Relaxed structures from a DFT study of the reaction PCl3(g) → PCl2* + Cl* (dissociative adsorption) at two bonded surface atoms (bare Si and bare Si) on otherwise H-covered Si(110)

They can include metastable forms and reference structures, such as a clean host or a free molecule. Learned potentials proposed many of the starting structures, and made any amorphous part.

A slab (Cl3H22PSi60), relaxed in r2SCAN+rVV10 with the first 24 atoms held:
86
Lattice="11.5311 0 0 0 10.8716 0 0 0 27.5" pbc="T T F"
H 0 0.499 6
H 3.844 0.499 6
H 7.687 0.499 6
H 1.922 3.578 6
H 5.766 3.578 6
H 9.609 3.578 6
H 0 5.934 6
H 3.844 5.934 6
H 7.687 5.934 6
H 1.922 9.014 6
H 5.766 9.014 6
H 9.609 9.014 6
Si 0 1.359 7.217
Si 3.844 1.359 7.217
Si 7.687 1.359 7.217
Si 1.922 2.718 7.217
Si 5.766 2.718 7.217
Si 9.609 2.718 7.217
Si 0 6.795 7.217
Si 3.844 6.795 7.217
Si 7.687 6.795 7.217
Si 1.922 8.154 7.217
Si 5.766 8.154 7.217
Si 9.609 8.154 7.217
Si 7.684 0.007 9.132
Si 1.927 4.079 9.123
Si 5.767 4.072 9.136
Si 9.608 4.076 9.128
Si 0 5.431 9.126
Si 3.85 5.434 9.129
Si 7.687 5.432 9.129
Si 1.92 9.515 9.13
Si 5.77 9.513 9.132
Si 9.602 9.515 9.129
Si 3.845 10.868 9.133
Si 11.528 10.87 9.129
Si 11.527 1.367 11.04
Si 1.921 2.721 11.041
Si 9.603 2.723 11.049
Si 3.852 6.796 11.045
Si 11.525 6.803 11.033
Si 1.924 8.148 11.041
Si 5.777 8.146 11.046
Si 9.604 8.154 11.046
Si 3.854 1.369 11.057
Si 7.681 1.362 11.055
Si 5.769 2.737 11.081
Si 7.687 6.777 11.055
Si 1.897 4.129 12.92
Si 0.005 0.008 12.954
Si 7.701 0.009 12.977
Si 5.729 4.053 13.041
Si 9.598 4.076 12.973
Si 3.839 5.45 12.972
Si 7.665 5.425 12.989
Si 11.497 5.463 12.957
Si 1.905 9.503 12.961
Si 5.807 9.481 12.98
Si 9.615 9.517 12.961
Si 3.864 10.798 12.968
Si 3.999 1.702 14.445
Si 1.947 2.744 14.816
Si 0.034 1.374 14.86
Si 7.673 1.389 14.871
Si 9.626 2.702 14.879
Si 3.823 6.814 14.883
Si 7.705 6.804 14.893
Si 11.521 6.811 14.882
Si 5.767 8.128 14.913
Si 1.908 8.157 14.879
Si 9.611 8.165 14.878
Si 5.837 2.858 15.11
H 2.039 3.599 16.033
H 0.073 0.513 16.08
H 7.708 0.507 16.078
H 9.647 3.587 16.081
H 3.757 5.933 16.089
H 7.781 5.927 16.101
H 11.523 5.924 16.085
H 5.755 9.041 16.096
H 9.609 9.044 16.086
H 1.913 9.052 16.076
P 5.755 4.796 17.496
Cl 7.334 3.712 18.282
Cl 4.157 3.801 18.349
Cl 5.828 6.469 18.784

A slab (Cl3H22PSi60), relaxed in r2SCAN+rVV10 with the first 24 atoms held:
86
Lattice="11.5311 0 0 0 10.8716 0 0 0 27.5" pbc="T T F"
H 0 0.499 6
H 3.844 0.499 6
H 7.687 0.499 6
H 1.922 3.578 6
H 5.766 3.578 6
H 9.609 3.578 6
H 0 5.934 6
H 3.844 5.934 6
H 7.687 5.934 6
H 1.922 9.014 6
H 5.766 9.014 6
H 9.609 9.014 6
Si 0 1.359 7.217
Si 3.844 1.359 7.217
Si 7.687 1.359 7.217
Si 1.922 2.718 7.217
Si 5.766 2.718 7.217
Si 9.609 2.718 7.217
Si 0 6.795 7.217
Si 3.844 6.795 7.217
Si 7.687 6.795 7.217
Si 1.922 8.154 7.217
Si 5.766 8.154 7.217
Si 9.609 8.154 7.217
Si 3.846 0.008 9.137
Si 7.682 -0.001 9.123
Si 1.924 4.078 9.124
Si 5.764 4.074 9.15
Si 9.61 4.082 9.125
Si 0.004 5.434 9.126
Si 3.844 5.433 9.129
Si 7.683 5.433 9.13
Si 1.928 9.513 9.131
Si 5.76 9.514 9.128
Si 9.607 9.514 9.128
Si 0.002 10.868 9.127
Si 0.008 1.365 11.037
Si 7.687 1.371 11.03
Si 1.929 2.724 11.04
Si 9.614 2.72 11.038
Si 0.005 6.792 11.044
Si 7.675 6.789 11.049
Si 9.608 8.137 11.034
Si 5.758 8.155 11.048
Si 3.839 1.351 11.073
Si 5.756 2.718 11.093
Si 3.847 6.786 11.051
Si 1.927 8.151 11.05
Si 9.629 9.508 12.936
Si 7.695 10.839 12.903
Si 0.008 10.867 12.944
Si 3.838 0.046 13.028
Si 1.919 4.06 12.972
Si 9.614 4.083 12.954
Si 0.009 5.434 12.963
Si 3.827 5.439 12.986
Si 7.697 5.442 12.984
Si 1.938 9.521 12.961
Si 5.741 9.531 12.954
Si 5.763 4.096 13.052
Si 5.616 2.397 14.73
Si 7.721 1.307 14.822
Si 0.012 1.36 14.846
Si 1.978 2.648 14.841
Si 9.616 2.701 14.845
Si 0.005 6.807 14.868
Si 3.844 6.841 14.872
Si 7.701 6.854 14.856
Si 1.914 8.167 14.88
Si 5.77 8.179 14.868
Si 9.631 8.172 14.859
Si 3.728 1.08 15.157
H 7.757 0.386 15.994
H 1.859 3.548 16.031
H 11.517 0.486 16.06
H 9.61 3.559 16.068
H 11.521 5.943 16.089
H 3.86 5.971 16.086
H 7.715 5.998 16.075
H 1.894 9.027 16.101
H 5.781 9.042 16.09
H 9.635 9.051 16.069
P 5.73 2.916 17.054
Cl 4.078 3.736 17.873
Cl 7.226 4.031 17.871
Cl 5.919 1.199 18.09

A slab (Cl3H22PSi60), relaxed in r2SCAN+rVV10 with the first 24 atoms held:
86
Lattice="11.5311 0 0 0 10.8716 0 0 0 27.5" pbc="T T F"
H 0 0.499 6
H 3.844 0.499 6
H 7.687 0.499 6
H 1.922 3.578 6
H 5.766 3.578 6
H 9.609 3.578 6
H 0 5.934 6
H 3.844 5.934 6
H 7.687 5.934 6
H 1.922 9.014 6
H 5.766 9.014 6
H 9.609 9.014 6
Si 0 1.359 7.217
Si 3.844 1.359 7.217
Si 7.687 1.359 7.217
Si 1.922 2.718 7.217
Si 5.766 2.718 7.217
Si 9.609 2.718 7.217
Si 0 6.795 7.217
Si 3.844 6.795 7.217
Si 7.687 6.795 7.217
Si 1.922 8.154 7.217
Si 5.766 8.154 7.217
Si 9.609 8.154 7.217
Si 3.844 0.001 9.135
Si 1.926 4.078 9.131
Si 5.763 4.079 9.13
Si 9.608 4.082 9.125
Si 0.003 5.434 9.128
Si 3.844 5.439 9.136
Si 7.685 5.437 9.131
Si 1.925 9.512 9.129
Si 5.763 9.511 9.131
Si 9.609 9.512 9.129
Si 0.002 10.869 9.127
Si 7.685 10.868 9.126
Si 0.002 1.371 11.033
Si 7.684 1.363 11.037
Si 9.606 2.719 11.036
Si 0.005 6.793 11.045
Si 9.61 8.148 11.044
Si 1.926 8.153 11.046
Si 3.844 1.357 11.063
Si 1.928 2.722 11.052
Si 5.762 2.72 11.051
Si 3.844 6.787 11.067
Si 7.683 6.793 11.054
Si 5.762 8.152 11.052
Si 11.527 0.019 12.947
Si 9.608 4.079 12.949
Si 9.617 9.522 12.949
Si 7.689 10.87 12.946
Si 1.928 4.068 12.982
Si 5.762 4.073 12.98
Si 0.002 5.426 12.958
Si 3.84 5.444 13.009
Si 7.689 5.433 12.977
Si 1.909 9.525 12.955
Si 5.77 9.506 12.975
Si 3.846 10.865 12.989
Si 7.722 1.347 14.866
Si 3.835 1.356 14.921
Si 11.513 1.365 14.869
Si 1.91 2.704 14.904
Si 5.781 2.665 14.874
Si 9.611 2.729 14.861
Si 3.823 6.846 14.912
Si 7.712 6.81 14.88
Si 11.517 6.797 14.858
Si 5.784 8.138 14.888
Si 1.884 8.161 14.858
Si 9.617 8.165 14.858
H 7.774 0.452 16.056
H 11.459 0.465 16.056
H 1.914 3.59 16.104
H 9.6 3.6 16.075
H 11.52 5.937 16.08
H 3.768 6.002 16.138
H 7.774 5.969 16.107
H 1.799 9.04 16.064
H 5.843 9.031 16.085
H 9.633 9.032 16.076
Cl 5.772 3.898 16.557
P 3.812 10.803 16.801
Cl 5.465 0.598 17.85
Cl 2.29 0.82 17.889
